Relaxed structures: P-3m1 SrZn2As2(10-11) on P4mm BaTiO3(100)

2 cells of SrZn2As2(10-11) on 4 of BaTiO3(100), with [1-210] along [001]; the film is strained by −1.9% and −3.9% in the plane and +1.5% along its normal. The learned potential PET-MAD placed the film on the substrate, for up to three pairs of terminations. DFT then relaxed up to 6 Å on each side of the interface, with the rest of the substrate held and the rest of the film rigid, and the same atoms of each slab alone.

The interface (28 As, 20 Ba, 60 O, 14 Sr, 20 Ti and 28 Zn atoms), relaxed in r2SCAN+rVV10:
170
Lattice="0 4.0379 0 -15.9046 0 0 0 0 53.76" pbc="T T F"
O -13.924 1.968 6.509
O -9.947 1.968 6.509
O -5.971 1.968 6.509
O -1.995 1.968 6.509
Ba -15.895 0.02 6.554
Ba -11.919 0.02 6.554
Ba -7.943 0.02 6.554
Ba -3.966 0.02 6.554
O -11.937 1.98 8.419
O -7.961 1.98 8.419
O -3.985 1.98 8.419
O -0.009 1.98 8.419
Ti -13.901 2.074 8.402
Ti -9.925 2.074 8.402
Ti -5.949 2.074 8.402
Ti -1.972 2.074 8.402
O -13.919 3.969 8.412
O -9.942 3.969 8.412
O -5.966 3.969 8.412
O -1.99 3.969 8.412
O -13.919 1.972 10.449
O -9.943 1.972 10.449
O -5.966 1.972 10.449
O -1.99 1.972 10.449
Ba -15.901 0.014 10.459
Ba -11.925 0.014 10.459
Ba -7.949 0.014 10.459
Ba -3.973 0.014 10.459
O -11.928 1.974 12.419
O -7.952 1.974 12.419
O -3.976 1.974 12.419
O 0 1.974 12.419
Ti -13.917 2.087 12.419
Ti -9.94 2.087 12.419
Ti -5.964 2.087 12.419
Ti -1.988 2.087 12.419
O -13.917 3.953 12.419
O -9.94 3.953 12.419
O -5.964 3.953 12.419
O -1.988 3.953 12.419
Ba -11.928 0.013 14.407
Ba -7.952 0.013 14.407
Ba -3.976 0.013 14.407
Ba 0 0.013 14.407
O -13.917 1.974 14.407
O -9.94 1.974 14.407
O -5.964 1.974 14.407
O -1.988 1.974 14.407
O -11.928 1.974 16.395
O -7.952 1.974 16.395
O -3.976 1.974 16.395
O 0 1.974 16.395
Ti -13.917 2.087 16.395
Ti -9.94 2.087 16.395
Ti -5.964 2.087 16.395
Ti -1.988 2.087 16.395
O -13.917 3.953 16.395
O -9.94 3.953 16.395
O -5.964 3.953 16.395
O -1.988 3.953 16.395
Ba -11.928 0.013 18.384
Ba -7.952 0.013 18.384
Ba -3.976 0.013 18.384
Ba 0 0.013 18.384
O -13.917 1.974 18.384
O -9.94 1.974 18.384
O -5.964 1.974 18.384
O -1.988 1.974 18.384
Ti -13.94 2.064 20.35
Ti -9.964 2.062 20.342
Ti -2.017 2.123 20.345
O -11.911 1.935 20.376
O -15.88 1.962 20.381
O -7.928 1.967 20.392
O -3.961 1.998 20.37
Ti -5.986 2.121 20.354
O -13.908 3.911 20.377
O -9.929 3.904 20.377
O -5.964 3.975 20.368
O -1.977 3.973 20.359
O -1.972 2.069 22.346
Ba -0.001 0.013 22.356
Ba -4.006 0.098 22.369
O -9.939 1.839 22.356
O -13.887 1.866 22.397
O -5.922 2.099 22.396
Ba -11.963 3.947 22.367
Ba -7.945 4.022 22.384
O -2.022 0.078 24.241
Ti -14.009 1.95 24.347
Ti -9.994 1.913 24.255
Ti -6.049 2.026 24.349
O -7.897 2.086 24.328
Ti -2.02 2.292 24.258
O -10.016 3.747 24.296
O -5.847 0.228 24.423
O -15.874 1.854 24.355
O -13.819 3.737 24.424
O -11.866 1.761 24.483
O -3.88 2.158 24.466
Sr -3.874 0.486 26.299
Zn -0.327 0.795 26.31
Zn -8.269 3.207 26.349
Sr -11.857 3.541 26.275
As -9.518 1.237 26.947
As -1.567 2.761 26.985
As -13.991 1.331 27.194
As -6.021 2.675 27.185
Zn -7.19 0.791 28.1
Zn -15.155 3.223 28.102
Zn -9.947 1.103 29.366
Zn -1.986 2.884 29.395
As -3.151 0.879 30.077
As -11.099 3.107 30.072
Sr -13.319 1.078 30.244
Sr -5.367 2.917 30.247
As -7.647 0.939 30.551
As -15.595 3.074 30.56
Zn -0.924 1.002 31.315
Zn -8.877 3.021 31.315
Zn -3.538 0.962 32.561
Zn -11.49 2.981 32.561
As -12.696 0.967 33.343
As -4.743 2.986 33.343
Sr -7.006 0.98 33.586
Sr -14.959 2.999 33.586
As -1.318 0.996 33.833
As -9.271 3.015 33.833
Zn -10.478 1.002 34.615
Zn -2.526 3.021 34.615
Zn -13.092 0.962 35.861
Zn -5.139 2.981 35.861
As -6.345 0.967 36.643
As -14.297 2.986 36.643
Sr -0.656 0.98 36.885
Sr -8.608 2.999 36.885
As -10.872 0.996 37.133
As -2.92 3.015 37.133
Zn -4.128 1.002 37.915
Zn -12.08 3.021 37.915
Zn -6.741 0.962 39.161
Zn -14.693 2.981 39.161
As -15.899 0.967 39.943
As -7.946 2.986 39.943
Sr -10.21 0.98 40.185
Sr -2.257 2.999 40.185
As -4.522 0.996 40.432
As -12.474 3.015 40.432
Zn -13.681 1.002 41.215
Zn -5.729 3.021 41.215
Zn -0.39 0.962 42.461
Zn -8.342 2.981 42.461
As -9.558 0.968 43.194
As -1.606 2.987 43.194
Sr -3.879 0.976 43.458
Sr -11.832 2.995 43.458
As -14.089 0.98 43.752
As -6.137 2.999 43.752
Zn -7.357 0.978 44.526
Zn -15.309 2.997 44.526
Zn -10.08 0.975 45.627
Zn -2.128 2.994 45.627
As -3.277 0.974 46.55
As -11.229 2.993 46.55
Sr -13.444 0.976 46.825
Sr -5.491 2.994 46.825
As -7.718 0.977 47.071
As -15.671 2.996 47.071
Zn -1.015 0.977 47.25
Zn -8.967 2.996 47.25

The strained slab of P-3m1 SrZn2As2(10-11) alone (28 As, 14 Sr and 28 Zn atoms), relaxed in r2SCAN+rVV10:
70
Lattice="0 4.0379 0 -15.9046 0 0 0 0 34.56" pbc="T T F"
Zn -0.297 0.988 6.947
Zn -8.249 3.007 6.947
As -9.491 0.988 7.077
As -1.539 3.007 7.077
Sr -3.748 0.988 7.363
Sr -11.7 3.007 7.363
As -13.927 0.989 7.607
As -5.975 3.008 7.607
Zn -7.097 0.989 8.522
Zn -15.049 3.008 8.522
Zn -9.858 0.988 9.615
Zn -1.905 3.006 9.615
As -3.101 0.986 10.424
As -11.053 3.005 10.424
Sr -13.316 0.989 10.703
Sr -5.364 3.008 10.703
As -7.654 0.998 10.954
As -15.606 3.017 10.954
Zn -0.898 1.003 11.709
Zn -8.851 3.022 11.709
Zn -3.511 0.963 12.955
Zn -11.464 2.982 12.955
As -12.669 0.969 13.737
As -4.717 2.987 13.737
Sr -6.98 0.981 13.979
Sr -14.932 3 13.979
As -1.292 0.997 14.226
As -9.245 3.016 14.226
Zn -10.452 1.003 15.009
Zn -2.5 3.022 15.009
Zn -13.065 0.963 16.255
Zn -5.113 2.982 16.255
As -6.319 0.969 17.037
As -14.271 2.987 17.037
Sr -0.629 0.981 17.279
Sr -8.582 3 17.279
As -10.846 0.997 17.526
As -2.894 3.016 17.526
Zn -4.101 1.003 18.309
Zn -12.054 3.022 18.309
Zn -6.715 0.963 19.555
Zn -14.667 2.982 19.555
As -15.873 0.969 20.337
As -7.92 2.987 20.337
Sr -10.183 0.981 20.579
Sr -2.231 3 20.579
As -4.495 0.997 20.826
As -12.448 3.016 20.826
Zn -13.655 1.003 21.609
Zn -5.703 3.022 21.609
Zn -0.364 0.963 22.855
Zn -8.316 2.982 22.855
As -9.532 0.969 23.588
As -1.579 2.988 23.588
Sr -3.853 0.978 23.852
Sr -11.806 2.997 23.852
As -14.063 0.981 24.146
As -6.111 3 24.146
Zn -7.331 0.98 24.92
Zn -15.283 2.998 24.92
Zn -10.054 0.976 26.021
Zn -2.101 2.995 26.021
As -3.251 0.975 26.944
As -11.203 2.994 26.944
Sr -13.417 0.977 27.219
Sr -5.465 2.996 27.219
As -7.692 0.978 27.465
As -15.645 2.997 27.465
Zn -0.988 0.978 27.644
Zn -8.941 2.997 27.644

The interface (28 As, 20 Ba, 60 O, 14 Sr, 20 Ti and 28 Zn atoms), relaxed in r2SCAN+rVV10:
170
Lattice="0 4.0379 0 -15.9046 0 0 0 0 56" pbc="T T F"
O -15.808 1.929 7.346
O -11.832 1.929 7.346
O -7.856 1.929 7.346
O -3.88 1.929 7.346
O -13.87 3.887 7.368
O -9.893 3.887 7.368
O -5.917 3.887 7.368
O -1.941 3.887 7.368
Ti -13.992 2.096 7.478
Ti -10.016 2.096 7.478
Ti -6.04 2.096 7.478
Ti -2.064 2.096 7.478
Ba -11.947 0.009 9.279
Ba -7.971 0.009 9.279
Ba -3.995 0.009 9.279
Ba -0.019 0.009 9.279
O -13.894 1.966 9.358
O -9.918 1.966 9.358
O -5.942 1.966 9.358
O -1.965 1.966 9.358
O -15.856 1.962 11.346
O -11.88 1.962 11.346
O -7.904 1.962 11.346
O -3.928 1.962 11.346
O -13.897 3.935 11.348
O -9.921 3.935 11.348
O -5.945 3.935 11.348
O -1.969 3.935 11.348
Ti -13.986 2.101 11.364
Ti -10.009 2.101 11.364
Ti -6.033 2.101 11.364
Ti -2.057 2.101 11.364
Ba -11.928 0.013 13.332
Ba -7.952 0.013 13.332
Ba -3.976 0.013 13.332
Ba 0 0.013 13.332
O -13.917 1.974 13.332
O -9.94 1.974 13.332
O -5.964 1.974 13.332
O -1.988 1.974 13.332
O -11.928 1.974 15.32
O -7.952 1.974 15.32
O -3.976 1.974 15.32
O 0 1.974 15.32
Ti -13.917 2.087 15.32
Ti -9.94 2.087 15.32
Ti -5.964 2.087 15.32
Ti -1.988 2.087 15.32
O -13.917 3.953 15.32
O -9.94 3.953 15.32
O -5.964 3.953 15.32
O -1.988 3.953 15.32
Ba -11.928 0.013 17.308
Ba -7.952 0.013 17.308
Ba -3.976 0.013 17.308
Ba 0 0.013 17.308
O -13.917 1.974 17.308
O -9.94 1.974 17.308
O -5.964 1.974 17.308
O -1.988 1.974 17.308
O -11.928 1.974 19.296
O -7.952 1.974 19.296
O -3.976 1.974 19.296
O 0 1.974 19.296
Ti -13.917 2.087 19.296
Ti -9.94 2.087 19.296
Ti -5.964 2.087 19.296
Ti -1.988 2.087 19.296
O -13.917 3.953 19.296
O -9.94 3.953 19.296
O -5.964 3.953 19.296
O -1.988 3.953 19.296
Ba -3.995 0.01 21.25
O -1.97 1.967 21.24
Ba -11.945 0.012 21.271
Ba -7.92 0.012 21.272
Ba -0.013 0.01 21.257
O -13.9 1.978 21.296
O -9.935 1.979 21.311
O -5.984 1.972 21.254
O -3.976 1.981 23.249
O -1.997 3.971 23.24
O -15.86 1.98 23.279
O -11.905 1.985 23.289
O -7.968 1.971 23.32
Ti -13.969 2.079 23.317
Ti -9.923 2.085 23.266
Ti -5.981 2.076 23.346
Ti -2.037 2.069 23.276
O -13.933 3.963 23.316
O -9.907 3.963 23.308
O -5.976 3.963 23.303
Ba -11.923 0.005 25.066
O -1.966 1.968 25.114
Ba -3.944 0.017 25.169
Ba -0.074 0.006 25.184
O -5.936 1.959 25.195
Ba -7.966 0.016 25.282
O -13.904 1.986 25.343
O -9.938 1.987 25.317
Zn -10.166 2.016 27.318
Sr -13.633 2.02 27.931
As -11.348 4.036 28.2
Zn -2.256 0.019 28.289
As -3.513 2.038 28.253
Sr -5.751 0.022 28.603
As -7.994 2.039 28.584
As -15.817 0.009 28.669
Zn -9.143 0.019 29.507
Zn -0.976 2.031 29.619
Zn -11.803 0.007 30.663
Zn -3.862 2.037 30.768
As -12.967 2.026 31.444
As -5.061 0.015 31.545
Sr -7.36 2.037 31.74
Sr -15.171 0.011 31.762
As -9.581 0.025 32.009
As -1.61 2.042 32.004
Zn -2.822 0.029 32.77
Zn -10.774 2.048 32.77
Zn -13.387 2.008 34.016
Zn -5.435 4.027 34.016
As -6.641 2.014 34.798
As -14.593 4.033 34.798
Sr -8.904 0.007 35.04
Sr -0.951 2.026 35.04
As -3.216 0.023 35.287
As -11.168 2.042 35.287
Zn -12.376 0.029 36.07
Zn -4.423 2.048 36.07
Zn -7.037 2.008 37.315
Zn -14.989 4.027 37.315
As -0.29 2.014 38.097
As -8.242 4.033 38.097
Sr -2.553 0.007 38.34
Sr -10.505 2.026 38.34
As -12.77 0.023 38.587
As -4.817 2.042 38.587
Zn -6.025 0.029 39.369
Zn -13.977 2.048 39.369
Zn -0.686 2.008 40.615
Zn -8.638 4.027 40.615
As -9.844 2.014 41.397
As -1.891 4.033 41.397
Sr -12.107 0.007 41.64
Sr -4.155 2.026 41.64
As -6.419 0.023 41.887
As -14.371 2.042 41.887
Zn -15.579 0.029 42.669
Zn -7.627 2.048 42.669
Zn -10.24 2.008 43.915
Zn -2.287 4.027 43.915
As -3.503 2.014 44.648
As -11.455 4.033 44.648
Sr -5.777 0.004 44.912
Sr -13.729 2.023 44.912
As -0.082 0.007 45.206
As -8.034 2.026 45.206
Zn -9.254 0.006 45.98
Zn -1.302 2.025 45.98
Zn -11.977 0.002 47.082
Zn -4.025 2.021 47.082
As -5.174 0.002 48.005
As -13.127 2.021 48.005
Sr -15.341 0.003 48.279
Sr -7.389 2.022 48.279
As -9.616 0.004 48.525
As -1.664 2.023 48.525
Zn -2.912 0.004 48.705
Zn -10.864 2.023 48.705
